Relaxed structures: Pbam PbZrO3(001) on C2/c Li3TaO4(001)

1 cell of PbZrO3(001) on 2 of Li3TaO4(001), with [100] along [1-10]; the film is strained by +1.6% and +1.1% in the plane and −0.7% along its normal. The learned potential PET-MAD placed the film on the substrate, for up to three pairs of terminations. DFT then relaxed up to 6 Å on each side of the interface, with the rest of the substrate held and the rest of the film rigid, and the same atoms of each slab alone.

The interface (60 Li, 152 O, 24 Pb, 20 Ta and 24 Zr atoms), relaxed in r2SCAN+rVV10:
280
Lattice="5.9714 0 0 -0.0396 11.9427 0 0 0 57.6" pbc="T T F"
O 5.022 3.635 7.04
O 5.002 9.607 7.04
O 2.512 0.967 7.085
O 2.492 6.938 7.085
Li 0.892 2.075 7.245
Li 0.873 8.047 7.245
Li 0.328 5.115 7.322
Li 3.65 5.215 7.292
Li 0.308 11.086 7.322
Li 3.63 11.186 7.292
O 5.27 0.812 7.45
O 5.251 6.783 7.45
Ta 3.943 2.138 7.514
O 2.321 3.66 7.528
Ta 3.923 8.109 7.514
O 2.301 9.632 7.528
Li 2.145 0.743 9.366
O 3.717 2.322 9.396
Ta 2.016 3.764 9.425
O 0.756 5.145 9.384
Li 2.125 6.714 9.366
O 3.697 8.293 9.396
Ta 1.996 9.735 9.425
O 0.736 11.117 9.384
Li 5.519 0.716 9.465
O 0.841 2.291 9.52
Li 5.5 6.687 9.465
O 0.821 8.263 9.52
Li 5.196 3.753 9.61
O 3.627 5.139 9.556
Li 5.176 9.725 9.61
O 3.607 11.11 9.556
O 2.339 3.819 11.422
O 2.319 9.79 11.422
O 5.167 0.674 11.462
Li 0.757 1.998 11.509
Li 3.7 2.259 11.462
Ta 3.711 5.429 11.519
O 5.147 6.645 11.462
Li 0.737 7.97 11.509
Li 3.681 8.23 11.462
Ta 3.691 11.4 11.519
O 2.316 0.697 11.578
O 5.144 3.833 11.617
Li 0.726 5.319 11.627
O 2.296 6.668 11.578
O 5.124 9.804 11.617
Li 0.706 11.29 11.627
O 0.669 2.297 13.525
Li 2.236 3.648 13.492
O 3.798 5.127 13.482
O 0.65 8.268 13.525
Li 2.216 9.62 13.492
O 3.778 11.098 13.482
Li 2.231 1.005 13.58
O 3.792 2.3 13.628
Ta 5.217 3.532 13.572
Li 2.211 6.977 13.58
O 3.773 8.271 13.628
Ta 5.197 9.503 13.572
Li 5.233 0.734 13.675
O 0.639 5.145 13.671
Li 5.213 6.706 13.675
O 0.619 11.117 13.671
O 5.298 3.829 15.538
Li 3.733 5.22 15.533
O 5.278 9.8 15.538
Li 3.713 11.191 15.533
O 2.183 0.684 15.581
Li 3.472 2.25 15.629
Ta 0.935 5.227 15.637
O 2.163 6.656 15.581
Li 3.452 8.221 15.629
Ta 0.916 11.199 15.637
O 5.327 0.669 15.727
Li 0.829 2.236 15.717
O 2.175 3.807 15.684
O 5.307 6.641 15.727
Li 0.809 8.208 15.717
O 2.155 9.779 15.684
O 3.781 2.169 17.64
Li 5.127 3.74 17.607
O 0.63 5.307 17.597
O 3.761 8.14 17.64
Li 5.108 9.711 17.607
O 0.61 11.278 17.597
Ta 5.021 0.749 17.687
Li 2.484 3.726 17.695
O 3.774 5.292 17.743
Ta 5.001 6.72 17.687
Li 2.465 9.697 17.695
O 3.754 11.263 17.743
Li 2.223 0.756 17.791
O 0.658 2.147 17.786
Li 2.204 6.727 17.791
O 0.638 8.119 17.786
Li 0.723 5.242 19.649
Li 0.703 11.213 19.649
O 5.318 0.831 19.653
O 2.164 3.677 19.696
Li 3.725 4.971 19.744
O 5.298 6.802 19.653
O 2.144 9.648 19.696
Li 3.705 10.942 19.744
O 2.158 0.849 19.842
Li 3.72 2.328 19.832
Ta 0.74 2.445 19.752
O 5.287 3.679 19.799
O 2.138 6.82 19.842
Li 3.701 8.299 19.832
Ta 0.72 8.416 19.752
O 5.267 9.651 19.799
Li 5.228 0.669 21.721
O 0.815 2.144 21.712
Li 5.208 6.635 21.717
O 0.794 8.114 21.711
Ta 2.24 0.55 21.804
Li 5.206 3.978 21.805
O 3.639 5.282 21.762
Ta 2.218 6.519 21.803
Li 5.186 9.955 21.802
O 3.62 11.254 21.762
O 3.623 2.16 21.902
Li 2.236 3.716 21.895
O 0.795 5.289 21.856
O 3.601 8.13 21.9
Li 2.216 9.69 21.89
O 0.777 11.262 21.855
O 2.317 0.841 23.77
Li 0.761 2.248 23.76
O 5.156 3.669 23.814
O 2.297 6.811 23.768
Li 0.74 8.211 23.763
O 5.134 9.639 23.804
O 5.169 0.817 23.932
Ta 3.931 2.241 23.885
Li 0.498 5.213 23.859
Li 3.811 5.218 23.884
O 5.148 6.786 23.93
Ta 3.915 8.211 23.878
Li 0.472 11.186 23.852
Li 3.8 11.195 23.892
O 2.314 3.652 23.984
O 2.29 9.626 23.977
Li 2.214 0.778 25.848
O 3.617 2.317 25.802
O 0.787 5.142 25.812
Li 2.196 6.729 25.842
O 3.59 8.287 25.794
O 0.774 11.116 25.805
Li 5.412 0.599 25.932
Li 5.343 6.573 25.935
Ta 2.082 9.806 25.936
Ta 2.104 3.835 25.962
Li 5.178 3.724 26.09
O 0.813 8.275 26.145
Li 5.144 9.675 26.144
O 3.579 11.125 26.136
O 0.832 2.298 26.169
O 3.603 5.157 26.156
O 2.22 3.731 27.949
O 2.194 9.707 27.966
O 5.207 3.714 28.179
O 5.158 9.661 28.162
O 5.308 0.664 28.343
Zr 0.646 2.226 28.302
Zr 3.816 5.213 28.297
O 5.163 6.741 28.34
Zr 0.711 8.156 28.274
Zr 3.718 11.241 28.269
O 2.3 0.773 28.519
O 2.171 6.684 28.512
Pb 3.974 8.267 30.109
Pb 1.045 5.297 30.245
Pb 0.455 11.177 30.213
Pb 3.412 2.163 30.255
O 1.042 2.601 30.281
O 3.413 4.848 30.277
O 0.501 8.537 30.28
O 3.911 10.854 30.28
O 5.398 0.609 32.022
O 5.038 6.837 32.04
O 2.403 0.865 32.058
O 2.045 6.582 32.068
Zr 0.65 2.244 32.317
Zr 3.801 5.233 32.309
Zr 0.787 8.195 32.318
Zr 3.616 11.191 32.322
O 5.202 3.722 32.474
O 2.195 9.707 32.46
O 2.22 3.73 32.676
O 5.192 9.7 32.673
O 0.904 1.874 34.336
Pb 3.385 2.266 34.338
Pb 1.065 5.197 34.335
O 3.543 5.578 34.336
O 0.545 7.848 34.336
Pb 4.035 8.239 34.335
Pb 0.375 11.155 34.336
O 3.865 11.554 34.336
O 2.22 3.73 35.998
O 5.189 9.698 35.999
O 5.204 3.723 36.194
O 2.202 9.702 36.191
Zr 0.659 2.25 36.366
Zr 3.788 5.206 36.367
Zr 0.791 8.218 36.367
Zr 3.618 11.181 36.367
O 5.389 0.626 36.624
O 2.403 0.858 36.618
O 2.047 6.601 36.616
O 5.033 6.827 36.623
Pb 3.431 2.154 38.401
O 1.04 2.568 38.402
O 3.408 4.89 38.402
Pb 1.016 5.302 38.402
Pb 3.996 8.126 38.403
O 0.416 8.54 38.403
O 3.993 10.856 38.403
Pb 0.416 11.275 38.404
O 5.391 0.626 40.181
O 2.403 0.858 40.185
O 2.043 6.597 40.189
O 5.029 6.83 40.184
Zr 0.661 2.25 40.438
Zr 3.787 5.205 40.438
Zr 0.791 8.219 40.437
Zr 3.618 11.182 40.438
O 5.205 3.724 40.608
O 2.204 9.701 40.616
O 2.22 3.73 40.808
O 5.192 9.7 40.806
O 0.904 1.874 42.469
Pb 3.385 2.266 42.47
Pb 1.065 5.197 42.468
O 3.543 5.578 42.469
O 0.545 7.848 42.468
Pb 4.035 8.239 42.468
Pb 0.375 11.155 42.469
O 3.865 11.554 42.469
O 2.22 3.73 44.13
O 5.189 9.698 44.131
O 5.204 3.723 44.326
O 2.202 9.702 44.324
Zr 0.659 2.25 44.499
Zr 3.788 5.206 44.499
Zr 0.791 8.218 44.499
Zr 3.618 11.181 44.5
O 2.047 6.601 44.749
O 5.389 0.626 44.757
O 2.403 0.858 44.751
O 5.033 6.827 44.756
Pb 3.41 2.142 46.522
O 1.052 2.489 46.543
O 3.394 4.962 46.543
Pb 1.034 5.323 46.527
Pb 4.013 8.111 46.527
O 0.404 8.466 46.543
O 4.009 10.93 46.543
Pb 0.398 11.288 46.523
O 5.586 0.514 48.41
O 2.6 0.965 48.411
O 1.859 6.499 48.406
O 4.847 6.924 48.399
Zr 0.686 2.315 48.615
Zr 3.761 5.14 48.615
Zr 0.76 8.285 48.616
Zr 3.645 11.114 48.616
O 5.2 3.718 48.753
O 2.193 9.71 48.759
O 2.216 3.732 48.902
O 5.18 9.689 48.902
Pb 3.263 1.965 50.546
Pb 1.19 5.488 50.55
O 0.993 1.727 50.564
O 3.456 5.733 50.564
O 0.457 7.695 50.566
Pb 4.168 7.941 50.557
Pb 0.244 11.46 50.55
O 3.947 11.7 50.566

The strained slab of Pbam PbZrO3(001) alone (72 O, 24 Pb and 24 Zr atoms), relaxed in r2SCAN+rVV10:
120
Lattice="5.9714 0 0 -0.0396 11.9427 0 0 0 35.84" pbc="T T F"
O 2.222 3.732 6.611
O 5.213 3.732 6.748
O 2.208 9.703 6.727
O 5.187 9.7 6.651
Zr 0.734 2.373 7.009
Zr 3.712 5.08 7.007
Zr 0.718 8.347 7.005
Zr 3.691 11.074 7.009
O 5.296 0.727 7.175
O 2.303 0.76 7.192
O 2.152 6.705 7.19
O 5.132 6.732 7.177
Pb 3.561 2.015 8.817
Pb 0.871 5.455 8.791
Pb 3.841 7.99 8.755
Pb 0.556 11.42 8.787
O 0.921 2.578 8.926
O 3.53 4.879 8.924
O 0.561 8.546 8.922
O 3.855 10.864 8.925
O 5.349 0.665 10.653
O 2.366 0.83 10.664
O 2.079 6.633 10.667
O 5.069 6.799 10.655
Zr 0.658 2.268 10.985
Zr 3.78 5.207 10.98
Zr 0.782 8.231 10.98
Zr 3.62 11.171 10.985
O 5.201 3.729 11.196
O 2.201 9.704 11.21
O 2.218 3.734 11.337
O 5.19 9.704 11.335
O 0.902 1.879 12.998
Pb 3.382 2.27 12.999
Pb 1.063 5.201 12.997
O 3.54 5.582 12.998
O 0.543 7.853 12.998
Pb 4.033 8.243 12.997
Pb 0.372 11.159 12.998
O 3.863 11.558 12.998
O 2.218 3.734 14.659
O 5.187 9.702 14.66
O 5.201 3.727 14.855
O 2.2 9.707 14.853
Zr 0.656 2.254 15.028
Zr 3.785 5.211 15.029
Zr 0.789 8.222 15.029
Zr 3.616 11.185 15.029
O 5.387 0.631 15.286
O 2.401 0.862 15.28
O 2.045 6.605 15.278
O 5.03 6.831 15.285
Pb 3.429 2.158 17.062
O 1.037 2.572 17.064
O 3.405 4.894 17.063
Pb 1.014 5.306 17.064
Pb 3.993 8.13 17.064
O 0.413 8.544 17.065
O 3.991 10.86 17.064
Pb 0.414 11.279 17.065
O 5.388 0.63 18.843
O 2.401 0.862 18.847
O 5.026 6.834 18.846
O 2.041 6.601 18.85
Zr 0.658 2.255 19.1
Zr 3.785 5.209 19.099
Zr 0.789 8.223 19.099
Zr 3.615 11.186 19.099
O 5.203 3.728 19.269
O 2.202 9.705 19.278
O 2.218 3.734 19.47
O 5.19 9.704 19.467
O 0.902 1.879 21.13
Pb 3.382 2.27 21.132
Pb 1.063 5.201 21.129
O 3.54 5.582 21.13
O 0.543 7.853 21.13
Pb 4.033 8.243 21.129
Pb 0.372 11.159 21.13
O 3.863 11.558 21.13
O 2.218 3.734 22.792
O 5.187 9.702 22.793
O 5.201 3.727 22.988
O 2.2 9.707 22.986
Zr 0.656 2.254 23.16
Zr 3.785 5.211 23.161
Zr 0.789 8.222 23.161
Zr 3.616 11.185 23.161
O 5.387 0.631 23.419
O 2.401 0.862 23.412
O 2.045 6.605 23.41
O 5.03 6.831 23.417
Pb 3.408 2.146 25.184
O 1.05 2.493 25.205
O 3.391 4.966 25.204
Pb 1.032 5.327 25.188
Pb 4.011 8.115 25.189
O 0.402 8.471 25.204
O 4.007 10.934 25.205
Pb 0.396 11.293 25.184
O 5.584 0.518 27.071
O 2.598 0.969 27.073
O 1.857 6.503 27.068
O 4.845 6.929 27.061
Zr 0.683 2.319 27.277
Zr 3.758 5.145 27.277
Zr 0.757 8.289 27.278
Zr 3.643 11.118 27.277
O 5.198 3.722 27.414
O 2.191 9.714 27.421
O 2.214 3.737 27.564
O 5.178 9.693 27.564
O 0.99 1.731 29.226
Pb 3.26 1.97 29.208
Pb 1.188 5.492 29.211
O 3.453 5.737 29.226
O 0.455 7.699 29.228
Pb 4.166 7.945 29.219
Pb 0.242 11.464 29.212
O 3.945 11.704 29.228

The interface (60 Li, 152 O, 24 Pb, 20 Ta and 24 Zr atoms), relaxed in r2SCAN+rVV10:
280
Lattice="5.9714 0 0 -0.0396 11.9427 0 0 0 57.6" pbc="T T F"
O 5.022 3.635 7.011
O 5.002 9.607 7.011
O 2.512 0.967 7.055
O 2.492 6.938 7.055
Li 0.892 2.075 7.215
Li 0.873 8.047 7.215
Li 0.328 5.115 7.292
Li 3.65 5.215 7.262
Li 0.308 11.086 7.292
Li 3.63 11.186 7.262
O 5.27 0.812 7.42
O 5.251 6.783 7.42
Ta 3.943 2.138 7.484
O 2.321 3.66 7.498
Ta 3.923 8.109 7.484
O 2.301 9.632 7.498
Li 2.145 0.743 9.336
Li 2.125 6.714 9.336
Li 5.519 0.716 9.436
O 3.717 2.322 9.366
Ta 2.016 3.764 9.395
O 0.756 5.145 9.354
Li 5.5 6.687 9.436
O 3.697 8.293 9.366
Ta 1.996 9.735 9.395
O 0.736 11.117 9.354
O 0.841 2.291 9.49
O 3.627 5.139 9.526
O 0.821 8.263 9.49
O 3.607 11.11 9.526
Li 5.196 3.753 9.58
Li 5.176 9.725 9.58
O 5.167 0.674 11.432
Li 3.7 2.259 11.432
O 2.339 3.819 11.392
O 5.147 6.645 11.432
Li 3.681 8.23 11.432
O 2.319 9.79 11.392
O 2.316 0.697 11.548
Li 0.757 1.998 11.479
Ta 3.711 5.429 11.489
O 2.296 6.668 11.548
Li 0.737 7.97 11.479
Ta 3.691 11.4 11.489
O 5.144 3.833 11.588
Li 0.726 5.319 11.597
O 5.124 9.804 11.588
Li 0.706 11.29 11.597
Li 2.231 1.005 13.55
O 0.669 2.297 13.495
Ta 5.217 3.532 13.542
Li 2.236 3.648 13.462
O 3.798 5.127 13.452
Li 2.211 6.977 13.55
O 0.65 8.268 13.495
Ta 5.197 9.503 13.542
Li 2.216 9.62 13.462
O 3.778 11.098 13.452
Li 5.233 0.734 13.645
O 3.792 2.3 13.598
O 0.639 5.145 13.641
Li 5.213 6.706 13.645
O 3.773 8.271 13.598
O 0.619 11.117 13.641
O 5.298 3.829 15.508
Li 3.733 5.22 15.504
O 5.278 9.8 15.508
Li 3.713 11.191 15.504
O 2.183 0.684 15.551
Li 3.472 2.25 15.599
Ta 0.935 5.227 15.607
O 2.163 6.656 15.551
Li 3.452 8.221 15.599
Ta 0.916 11.199 15.607
O 5.327 0.669 15.697
Li 0.829 2.236 15.687
O 2.175 3.807 15.654
O 5.307 6.641 15.697
Li 0.809 8.208 15.687
O 2.155 9.779 15.654
O 3.781 2.169 17.61
Li 5.127 3.74 17.577
O 0.63 5.307 17.568
O 3.761 8.14 17.61
Li 5.108 9.711 17.577
O 0.61 11.278 17.568
Ta 5.021 0.749 17.657
Li 2.484 3.726 17.665
O 3.774 5.292 17.714
Ta 5.001 6.72 17.657
Li 2.465 9.697 17.665
O 3.754 11.263 17.714
Li 2.223 0.756 17.761
O 0.658 2.147 17.756
Li 2.204 6.727 17.761
O 0.638 8.119 17.756
O 5.318 0.831 19.623
Li 0.723 5.242 19.619
O 5.298 6.802 19.623
Li 0.703 11.213 19.619
Ta 0.74 2.445 19.722
O 2.164 3.677 19.666
Li 3.725 4.971 19.714
Ta 0.72 8.416 19.722
O 2.144 9.648 19.666
Li 3.705 10.942 19.714
O 2.158 0.849 19.812
Li 3.72 2.328 19.802
O 5.287 3.679 19.769
O 2.138 6.82 19.812
Li 3.701 8.299 19.802
O 5.267 9.651 19.769
Li 5.227 0.67 21.696
O 0.811 2.144 21.681
O 3.639 5.278 21.731
Li 5.209 6.63 21.69
O 0.796 8.113 21.68
O 3.62 11.255 21.732
Ta 2.239 0.551 21.777
Li 5.201 3.971 21.779
O 0.796 5.287 21.827
Ta 2.22 6.517 21.775
Li 5.189 9.957 21.776
O 0.776 11.263 21.826
O 3.618 2.162 21.877
Li 2.231 3.717 21.87
O 3.605 8.125 21.868
Li 2.22 9.687 21.864
O 2.311 0.84 23.741
Li 0.753 2.238 23.747
O 2.302 6.806 23.739
Li 0.746 8.212 23.729
O 5.145 3.665 23.788
Li 0.492 5.206 23.832
Ta 3.923 8.205 23.848
O 5.141 9.636 23.778
Li 0.485 11.192 23.826
O 5.16 0.817 23.908
Ta 3.919 2.24 23.862
Li 3.813 5.218 23.866
O 5.155 6.781 23.898
O 2.298 9.616 23.941
Li 3.794 11.191 23.864
O 2.303 3.654 23.965
O 3.604 2.321 25.78
O 0.781 5.144 25.789
Li 2.189 6.743 25.812
O 3.601 8.278 25.761
O 0.783 11.108 25.776
Li 5.384 0.567 25.887
Li 2.238 0.77 25.904
Ta 2.087 3.834 25.939
Li 5.388 6.592 25.925
Ta 2.095 9.795 25.907
O 0.809 2.311 26.133
Li 5.152 3.688 26.098
O 3.595 5.152 26.133
O 0.823 8.268 26.12
Li 5.164 9.714 26.064
O 3.598 11.11 26.095
O 2.191 3.748 27.944
O 2.222 9.683 27.914
O 5.213 9.711 28.122
O 5.113 3.631 28.216
Zr 3.815 5.294 28.241
O 5.263 6.672 28.203
O 2.313 0.802 28.329
Zr 0.678 2.148 28.263
Zr 0.601 8.225 28.253
Zr 3.703 11.194 28.252
O 5.241 0.692 28.357
O 2.224 6.695 28.531
Pb 3.643 2.298 29.883
Pb 1.049 5.235 30.12
O 0.98 2.568 30.227
O 3.453 4.816 30.236
Pb 3.346 8.224 30.346
O 0.919 8.571 30.258
O 3.772 10.853 30.254
Pb 0.382 11.14 30.381
O 5.205 0.743 31.9
O 2.161 6.675 31.897
O 5.114 6.755 32.081
O 2.142 0.671 32.158
Zr 0.741 2.224 32.257
Zr 3.746 5.191 32.282
Zr 0.625 8.137 32.29
Zr 3.599 11.276 32.281
O 5.433 9.854 32.443
O 5.08 3.651 32.517
O 2.445 9.527 32.486
O 2.078 3.806 32.604
O 0.431 1.902 34.307
Pb 4.011 2.314 34.307
Pb 1.019 5.138 34.308
O 3.411 5.552 34.308
O 1.017 7.868 34.308
Pb 3.411 8.287 34.309
Pb 0.415 11.108 34.306
O 3.995 11.523 34.307
O 5.038 3.609 36.094
O 2.052 3.842 36.09
O 2.375 9.58 36.087
O 5.358 9.812 36.09
Zr 0.811 2.217 36.343
Zr 3.786 5.231 36.343
Zr 0.641 8.194 36.343
Zr 3.616 11.205 36.343
O 2.229 0.736 36.513
O 5.2 6.713 36.521
O 5.215 0.742 36.713
O 2.216 6.712 36.711
Pb 4.06 2.209 38.373
O 0.566 2.59 38.374
O 3.54 4.86 38.374
Pb 1.059 5.251 38.373
Pb 3.37 8.167 38.374
O 0.889 8.566 38.374
O 3.859 10.829 38.374
Pb 0.369 11.221 38.375
O 5.215 0.742 40.036
O 2.213 6.71 40.036
O 2.227 0.735 40.232
O 5.197 6.714 40.229
Zr 0.811 2.218 40.405
Zr 3.786 5.23 40.405
Zr 0.642 8.193 40.405
Zr 3.614 11.205 40.404
O 5.042 3.613 40.654
O 2.056 3.839 40.661
O 2.373 9.581 40.662
O 5.358 9.812 40.656
O 0.431 1.902 42.44
Pb 4.011 2.314 42.44
Pb 1.019 5.138 42.44
O 3.411 5.552 42.441
O 1.017 7.868 42.44
Pb 3.411 8.287 42.441
Pb 0.415 11.108 42.438
O 3.995 11.523 42.44
O 5.038 3.609 44.226
O 2.052 3.842 44.222
O 2.375 9.58 44.219
O 5.358 9.812 44.223
Zr 0.811 2.217 44.476
Zr 3.786 5.231 44.475
Zr 0.641 8.194 44.476
Zr 3.616 11.205 44.476
O 2.229 0.736 44.645
O 5.2 6.713 44.654
O 5.215 0.742 44.846
O 2.216 6.712 44.843
Pb 4.078 2.208 46.488
O 0.577 2.588 46.511
O 3.553 4.861 46.511
Pb 1.076 5.262 46.487
Pb 3.348 8.167 46.5
O 0.881 8.565 46.511
O 3.85 10.824 46.51
Pb 0.344 11.227 46.5
O 5.203 0.747 48.045
O 2.202 6.7 48.045
O 2.217 0.723 48.502
O 5.195 6.717 48.497
Zr 0.788 2.24 48.562
Zr 3.763 5.21 48.562
Zr 0.662 8.215 48.562
Zr 3.632 11.184 48.56
O 4.927 3.518 48.823
O 1.944 3.928 48.832
O 2.505 9.469 48.823
O 5.489 9.921 48.821
O 0.303 1.698 50.504
O 3.277 5.757 50.504
O 1.144 7.679 50.507
O 4.116 11.712 50.505
Pb 4.081 2.093 50.584
Pb 1.083 5.357 50.581
Pb 3.337 8.074 50.601
Pb 0.341 11.324 50.595

The strained slab of Pbam PbZrO3(001) alone (72 O, 24 Pb and 24 Zr atoms), relaxed in r2SCAN+rVV10:
120
Lattice="5.9714 0 0 -0.0396 11.9427 0 0 0 35.84" pbc="T T F"
O 2.201 9.665 6.574
O 5.188 9.716 6.607
O 5.174 3.629 6.803
O 2.189 3.805 6.797
O 2.377 0.815 6.861
Zr 0.811 2.183 6.945
Zr 3.788 5.257 6.947
O 5.354 6.62 6.857
Zr 0.661 8.372 6.935
Zr 3.636 11.012 6.934
O 5.254 0.722 7.084
O 2.257 6.711 7.089
Pb 3.83 2.182 8.339
Pb 0.84 5.263 8.347
O 0.803 2.363 8.866
O 3.774 5.066 8.867
O 0.79 8.497 8.877
O 3.744 10.882 8.876
Pb 3.383 8.06 9.081
Pb 0.381 11.326 9.065
O 5.175 0.728 10.573
O 2.168 6.703 10.577
O 2.087 0.633 10.838
O 5.054 6.803 10.829
Zr 0.733 2.255 10.944
Zr 3.711 5.18 10.944
Zr 3.572 11.255 10.949
Zr 0.601 8.131 10.95
O 2.418 9.522 11.119
O 5.4 9.851 11.114
O 5.084 3.66 11.23
O 2.099 3.775 11.234
O 0.403 1.894 12.967
Pb 3.983 2.306 12.967
Pb 0.991 5.13 12.968
O 3.383 5.544 12.968
O 0.989 7.86 12.968
Pb 3.383 8.279 12.969
Pb 0.388 11.1 12.966
O 3.967 11.515 12.967
O 2.024 3.834 14.75
O 2.347 9.572 14.747
O 5.011 3.601 14.754
O 5.331 9.805 14.75
Zr 0.783 2.209 15.003
Zr 3.758 5.223 15.003
Zr 0.613 8.186 15.003
Zr 3.588 11.197 15.003
O 2.201 0.728 15.173
O 5.172 6.705 15.181
O 5.187 0.734 15.373
O 2.188 6.704 15.371
Pb 4.032 2.201 17.033
O 0.538 2.582 17.034
O 3.512 4.852 17.034
Pb 1.031 5.243 17.033
Pb 3.342 8.159 17.034
O 0.861 8.558 17.034
O 3.831 10.821 17.034
Pb 0.341 11.213 17.036
O 5.187 0.734 18.696
O 2.185 6.702 18.697
O 2.199 0.727 18.892
O 5.17 6.706 18.889
Zr 0.783 2.21 19.065
Zr 3.758 5.222 19.065
Zr 0.614 8.185 19.065
Zr 3.586 11.197 19.064
O 5.014 3.605 19.314
O 2.028 3.831 19.321
O 2.345 9.573 19.322
O 5.331 9.804 19.316
O 0.403 1.894 21.1
Pb 3.983 2.306 21.1
Pb 0.991 5.13 21.1
O 3.383 5.544 21.101
O 0.989 7.86 21.101
Pb 3.383 8.279 21.101
Pb 0.388 11.1 21.098
O 3.967 11.515 21.1
O 5.011 3.601 22.887
O 2.024 3.834 22.882
O 2.347 9.572 22.879
O 5.331 9.805 22.883
Zr 0.783 2.209 23.136
Zr 3.758 5.223 23.135
Zr 0.613 8.186 23.136
Zr 3.588 11.197 23.136
O 2.201 0.728 23.305
O 5.172 6.705 23.314
O 5.187 0.734 23.506
O 2.188 6.704 23.503
Pb 4.05 2.2 25.148
Pb 1.048 5.254 25.147
O 0.549 2.58 25.171
O 3.525 4.853 25.171
Pb 3.32 8.159 25.16
O 0.853 8.557 25.172
O 3.822 10.816 25.17
Pb 0.316 11.219 25.16
O 5.176 0.739 26.705
O 2.174 6.692 26.705
O 2.189 0.715 27.162
Zr 0.76 2.232 27.222
Zr 3.735 5.202 27.222
O 5.167 6.709 27.157
Zr 0.634 8.207 27.223
Zr 3.604 11.177 27.22
O 4.899 3.51 27.483
O 1.916 3.92 27.492
O 2.477 9.461 27.484
O 5.461 9.913 27.481
O 0.275 1.69 29.164
Pb 4.053 2.085 29.244
Pb 1.056 5.349 29.241
O 3.249 5.749 29.164
O 1.116 7.671 29.167
O 4.088 11.704 29.165
Pb 3.309 8.066 29.261
Pb 0.313 11.316 29.255
